Relaxed crystal structures

BiGaS3 (Ama2), relaxed in optB86b-vdW:
{"group": "Ama2", "cell": {"a": 3.886, "b": 21.284, "c": 6.208}, "sites": [["Bi", "4b", 0.25, 0.1623, 0], ["Ga", "4b", 0.25, 0.3877, 0.0475], ["S", "4b", 0.25, 0.0679, 0.7072], ["S", "4b", 0.25, 0.2896, 0.2054], ["S", "4b", 0.25, 0.4121, 0.6949]]}

GaS (P63/mmc), relaxed in optB86b-vdW:
{"group": "P6_3/mmc", "cell": {"a": 3.603, "c": 15.568}, "sites": [["Ga", "4f", "1/3", "2/3", 0.1712], ["S", "4f", "1/3", "2/3", 0.601]]}

TlGaS2 (I4/mcm), relaxed in optB86b-vdW:
{"group": "I4/mcm", "cell": {"a": 7.77, "c": 6.248}, "sites": [["Tl", "4a", 0, 0, 0.25], ["Ga", "4b", 0, 0.5, 0.25], ["S", "8h", 0.1571, 0.6571, 0]]}

KGaS2 (C2/c), no spin, relaxed in optB86b-vdW:
{"group": "C2/c", "cell": {"a": 7.955, "b": 10.181, "c": 6.028, "beta": 121.2}, "sites": [["K", "4e", 0, 0.3715, 0.25], ["Ga", "4e", 0, 0.9901, 0.25], ["S", "8f", 0.1891, 0.1161, 0.141]]}

Tl3GaS3 (P-1), relaxed in optB86b-vdW:
{"group": "P-1", "cell": {"a": 7.056, "b": 7.144, "c": 8.26, "alpha": 99.67, "beta": 99.57, "gamma": 109.63}, "sites": [["Tl", "2i", 0.7013, 0.2692, 0.0061], ["Tl", "2i", 0.8485, 0.174, 0.4989], ["Tl", "2i", 0.6164, 0.605, 0.3559], ["Ga", "2i", 0.1551, 0.1613, 0.1596], ["S", "2i", 0.1483, 0.4747, 0.257], ["S", "2i", 0.4187, 0.1123, 0.3216], ["S", "2i", 0.1664, 0.1004, 0.876]]}

Tl5GaS4 (P-1), relaxed in optB86b-vdW:
{"group": "P-1", "cell": {"a": 7.155, "b": 6.415, "c": 13.714, "alpha": 96.12, "beta": 87.24, "gamma": 117.98}, "sites": [["Ga", "2i", 0.4075, 0.7557, 0.241], ["S", "2i", 0.3831, 0.6452, 0.3996], ["S", "2i", 0.709, 0.7742, 0.165], ["S", "2i", 0.4138, 1.1204, 0.2583], ["S", "2i", 0.1146, 0.4762, 0.1512], ["Tl", "2i", 0.7573, 0.5782, 0.3412], ["Tl", "2i", 0.2567, 0.0162, 0.4574], ["Tl", "2i", 0.973, 0.2152, 0.3202], ["Tl", "2i", 0.6897, 0.3389, 0.0623], ["Tl", "2i", 0.1546, 0.0326, 0.0884]]}

Tl3GaS3 (Cmc21), no spin, relaxed in optB86b-vdW:
{"group": "Cmc2_1", "cell": {"a": 9.835, "b": 12.428, "c": 6.26}, "sites": [["Tl", "4a", 0, 0.1969, 0], ["Tl", "8b", 0.201, 0.0885, 0.4198], ["Ga", "4a", 0, 0.4064, 0.4156], ["S", "4a", 0, 0.4159, 0.7899], ["S", "8b", 0.1921, 0.3227, 0.309]]}

Tl3GaS3 (Cmc21), relaxed in optB86b-vdW:
{"group": "Cmc2_1", "cell": {"a": 9.837, "b": 12.434, "c": 6.255}, "sites": [["Tl", "4a", 0, 0.1969, 0], ["Tl", "8b", 0.201, 0.0889, 0.4189], ["Ga", "4a", 0, 0.4066, 0.4155], ["S", "4a", 0, 0.4158, 0.7901], ["S", "8b", 0.1922, 0.3231, 0.3092]]}

Tl3GaS3 (P-1), no spin, relaxed in optB86b-vdW:
{"group": "P-1", "cell": {"a": 7.171, "b": 6.426, "c": 9.32, "alpha": 101.04, "beta": 91.58, "gamma": 117.92}, "sites": [["Tl", "2i", 0.9131, 0.6979, 0.459], ["Tl", "2i", 0.6748, 0.321, 0.0582], ["Tl", "2i", 0.1639, 0.1018, 0.1584], ["Ga", "2i", 0.4667, 0.8254, 0.3435], ["S", "2i", 0.7132, 0.7992, 0.2047], ["S", "2i", 0.134, 0.549, 0.2215], ["S", "2i", 0.4987, 0.7857, 0.587]]}

Tl3GaS3 (P-1), relaxed in optB86b-vdW:
{"group": "P-1", "cell": {"a": 7.17, "b": 6.426, "c": 9.321, "alpha": 101.04, "beta": 91.58, "gamma": 117.92}, "sites": [["Tl", "2i", 0.9131, 0.6979, 0.459], ["Tl", "2i", 0.6748, 0.321, 0.0581], ["Tl", "2i", 0.1639, 0.1018, 0.1584], ["Ga", "2i", 0.4668, 0.8254, 0.3436], ["S", "2i", 0.7133, 0.7993, 0.2047], ["S", "2i", 0.1341, 0.5489, 0.2215], ["S", "2i", 0.4987, 0.7857, 0.587]]}

Tl3GaS3 (C2/c), relaxed in optB86b-vdW:
{"group": "C2/c", "cell": {"a": 12.945, "b": 6.35, "c": 18.072, "beta": 96.78}, "sites": [["Tl", "8f", 0.454, 0.7562, 0.9806], ["Tl", "8f", 0.3394, 0.539, 0.7865], ["Tl", "8f", 0.0788, 0.6016, 0.8345], ["Ga", "8f", 0.2332, 0.1376, 0.9208], ["S", "8f", 0.3518, 0.0045, 0.8506], ["S", "8f", 0.0694, 0.1112, 0.8585], ["S", "8f", 0.2398, 0.0087, 0.0425]]}

Tl3GaS3 (P21/c), relaxed in optB86b-vdW:
{"group": "P2_1/c", "cell": {"a": 8.508, "b": 11.462, "c": 8.045, "beta": 107.47}, "sites": [["Tl", "4e", 0.9654, 0.2859, 0.9953], ["Tl", "4e", 0.5144, 0.1534, 0.0263], ["Tl", "4e", 0.3542, 0.0507, 0.6028], ["Ga", "4e", 0.1621, 0.011, 0.1517], ["S", "4e", 0.3019, 0.1773, 0.2612], ["S", "4e", 0.2866, 0.854, 0.3139], ["S", "4e", 0.8868, 0.0245, 0.1443]]}
